Relaxed structures: F-43m ZnSe(100) on I4/mmm Sr3Ti2O7(001)

2 cells of ZnSe(100) on 2 of Sr3Ti2O7(001), with [001] along [1-10]; the film is strained by −2.4% and −2.4% in the plane and +2.8% along its normal. The learned potential PET-MAD placed the film on the substrate, for up to three pairs of terminations. DFT then relaxed up to 6 Å on each side of the interface, with the rest of the substrate held and the rest of the film rigid, and the same atoms of each slab alone.

The interface (28 O, 14 Se, 12 Sr, 8 Ti and 14 Zn atoms), relaxed in r2SCAN+rVV10:
76
Lattice="3.896 3.896 0 -3.896 3.896 0 0 0 51.84" pbc="T T F"
O -0.004 3.893 6.718
O 3.892 3.893 6.718
Sr -1.94 1.951 6.918
Sr -1.94 5.848 6.918
Ti -3.891 3.898 8.627
Ti 0.005 3.898 8.627
O -0.001 1.946 8.666
O -1.949 3.894 8.666
O 1.947 3.894 8.666
O -0.001 5.842 8.666
Sr -1.943 1.949 10.649
O -0.002 3.894 10.634
O 3.894 3.894 10.634
Sr -1.943 5.845 10.649
Ti 0 0 12.603
O 0 1.948 12.574
O -1.948 3.896 12.574
Ti 0 3.896 12.603
O 1.948 3.896 12.574
O 0 5.844 12.574
Sr -1.948 1.948 14.372
Sr 1.948 1.948 14.372
O 0 0 14.56
O 0 3.896 14.56
O -1.948 1.948 16.847
O 1.948 1.948 16.847
Sr 0 0 17.035
Sr 0 3.896 17.035
Ti -1.948 1.948 18.803
O 0 1.948 18.833
Ti 1.948 1.948 18.803
O -1.948 3.896 18.833
O 1.948 3.896 18.833
O 0 5.844 18.833
O 1.949 1.973 20.793
Sr 0.002 3.886 20.782
O 1.949 5.839 20.76
Sr -0.004 7.783 20.782
O 0.017 1.939 22.737
O -1.947 3.918 22.71
Ti -1.949 5.81 22.707
O -0.015 5.836 22.738
O 1.948 3.881 22.785
Ti 1.946 5.821 22.804
O -1.946 2.053 24.617
Sr 0.012 3.838 24.565
Sr -0.013 7.735 24.565
O 1.948 1.948 24.791
Zn -1.947 5.529 26.695
Se -0.208 1.323 27.512
Se 0.211 5.219 27.511
Zn -0.032 3.294 28.995
Zn 0.038 7.19 28.995
Se 1.951 3.256 30.417
Se -1.945 3.274 30.466
Zn -1.943 5.232 31.894
Zn 1.953 5.195 31.881
Se 0.004 1.32 33.335
Se 0.004 5.216 33.335
Zn 0.004 3.268 34.785
Zn 0.004 7.164 34.785
Se -1.944 3.268 36.236
Se 1.952 3.268 36.236
Zn -1.944 5.216 37.686
Zn 1.952 5.216 37.686
Se 0.004 1.32 39.136
Se 0.004 5.216 39.136
Zn 0.004 3.268 40.587
Zn 0.004 7.164 40.587
Se -1.956 3.268 42.036
Se 1.964 3.266 42.034
Zn -1.942 5.217 43.502
Zn 1.953 5.215 43.499
Se 0.004 1.603 45
Se 0.007 4.943 45.001
Zn -0.007 7.169 45.145

The strained slab of F-43m ZnSe(100) alone (14 Se and 14 Zn atoms), relaxed in r2SCAN+rVV10:
28
Lattice="3.896 3.896 0 -3.896 3.896 0 0 0 32" pbc="T T F"
Zn -1.948 5.229 7.095
Se -0.279 1.329 7.239
Se 0.277 5.224 7.24
Zn 0.002 3.276 8.74
Zn 0.005 7.174 8.738
Se -1.945 3.296 10.206
Se 1.952 3.258 10.204
Zn 1.957 5.224 11.638
Zn -1.94 5.226 11.661
Se 0.007 1.329 13.094
Se 0.007 5.225 13.094
Zn 0.007 3.277 14.544
Zn 0.007 7.173 14.544
Se -1.941 3.277 15.995
Se 1.955 3.277 15.995
Zn -1.941 5.225 17.445
Zn 1.955 5.225 17.445
Se 0.007 1.329 18.895
Se 0.007 5.225 18.895
Zn 0.007 3.277 20.346
Zn 0.007 7.173 20.346
Se -1.953 3.277 21.796
Se 1.967 3.275 21.793
Zn -1.94 5.226 23.262
Zn 1.956 5.223 23.258
Se 0.006 1.611 24.76
Se 0.009 4.952 24.761
Zn -0.004 7.177 24.905

The interface (28 O, 14 Se, 12 Sr, 8 Ti and 14 Zn atoms), relaxed in r2SCAN+rVV10:
76
Lattice="3.896 3.896 0 -3.896 3.896 0 0 0 56" pbc="T T F"
O -0.004 3.893 7.394
O 3.892 3.893 7.394
Sr -1.94 1.951 7.594
Sr -1.94 5.848 7.594
O -0.001 1.946 9.343
Ti -3.891 3.898 9.303
O -1.949 3.894 9.343
Ti 0.005 3.898 9.303
O 1.947 3.894 9.343
O -0.001 5.842 9.343
Sr -1.943 1.949 11.325
O -0.002 3.894 11.311
O 3.894 3.894 11.311
Sr -1.943 5.845 11.325
Ti 0 0 13.28
O 0 1.948 13.251
O -1.948 3.896 13.251
Ti 0 3.896 13.28
O 1.948 3.896 13.251
O 0 5.844 13.251
Sr -1.948 1.948 15.048
Sr 1.948 1.948 15.048
O 0 0 15.237
O 0 3.896 15.237
O -1.948 1.948 17.523
O 1.948 1.948 17.523
Sr 0 0 17.712
Sr 0 3.896 17.712
Ti -1.948 1.948 19.48
O 0 1.948 19.509
Ti 1.948 1.948 19.48
O -1.948 3.896 19.509
O 1.948 3.896 19.509
O 0 5.844 19.509
Sr 0 0.001 21.443
Sr -0.002 3.896 21.444
O -1.948 1.971 21.455
O -1.948 5.815 21.454
Ti -1.948 1.949 23.449
O 0 1.936 23.413
O 1.938 3.892 23.359
O 0 5.851 23.413
Ti 1.948 1.951 23.453
O -1.938 3.892 23.469
Sr 0.036 3.899 25.174
Sr 3.859 3.899 25.174
O 1.948 2.025 25.367
O 1.948 5.744 25.364
Se -1.948 3.709 27.854
Zn -1.95 2.235 29.613
Zn -1.95 5.205 29.599
Se 0.001 1.777 30.986
Se -0.004 5.674 30.986
Zn 0.021 3.725 32.447
Zn -0.024 7.622 32.448
Se -1.949 3.724 33.886
Se 1.946 3.724 33.906
Zn -1.949 5.672 35.344
Zn 1.947 5.672 35.344
Se -0.001 1.776 36.794
Se -0.001 5.672 36.794
Zn -0.001 3.724 38.245
Zn -0.001 7.62 38.245
Se -1.949 3.724 39.695
Se 1.947 3.724 39.695
Zn -1.949 5.672 41.145
Zn 1.947 5.672 41.145
Se -0.001 1.776 42.596
Se -0.001 5.672 42.596
Zn 0.001 3.705 44.043
Zn 0 7.639 44.04
Se -1.95 3.728 45.506
Se 1.951 3.725 45.508
Zn -1.48 5.675 46.88
Zn 1.478 5.678 46.876
Se 0.003 5.663 48.621

The strained slab of F-43m ZnSe(100) alone (14 Se and 14 Zn atoms), relaxed in r2SCAN+rVV10:
28
Lattice="3.896 3.896 0 -3.896 3.896 0 0 0 34.56" pbc="T T F"
Se -1.956 3.708 6.881
Zn -1.954 2.247 8.641
Zn -1.953 5.17 8.64
Se -0.005 1.761 10.017
Se -0.006 5.657 10.018
Zn 0.023 3.709 11.479
Zn -0.028 7.606 11.48
Se -1.95 3.709 12.915
Se 1.946 3.709 12.94
Zn -1.947 5.657 14.374
Zn 1.949 5.657 14.374
Se 0.001 1.761 15.824
Se 0.001 5.657 15.824
Zn 0.001 3.709 17.275
Zn 0.001 7.605 17.275
Se -1.947 3.709 18.725
Se 1.949 3.709 18.725
Zn -1.947 5.657 20.175
Zn 1.949 5.657 20.175
Se 0.001 1.761 21.626
Se 0.001 5.657 21.626
Zn 0.004 3.69 23.073
Zn 0.002 7.624 23.07
Se -1.947 3.713 24.536
Se 1.953 3.71 24.538
Zn -1.477 5.66 25.91
Zn 1.481 5.663 25.906
Se 0.006 5.649 27.651
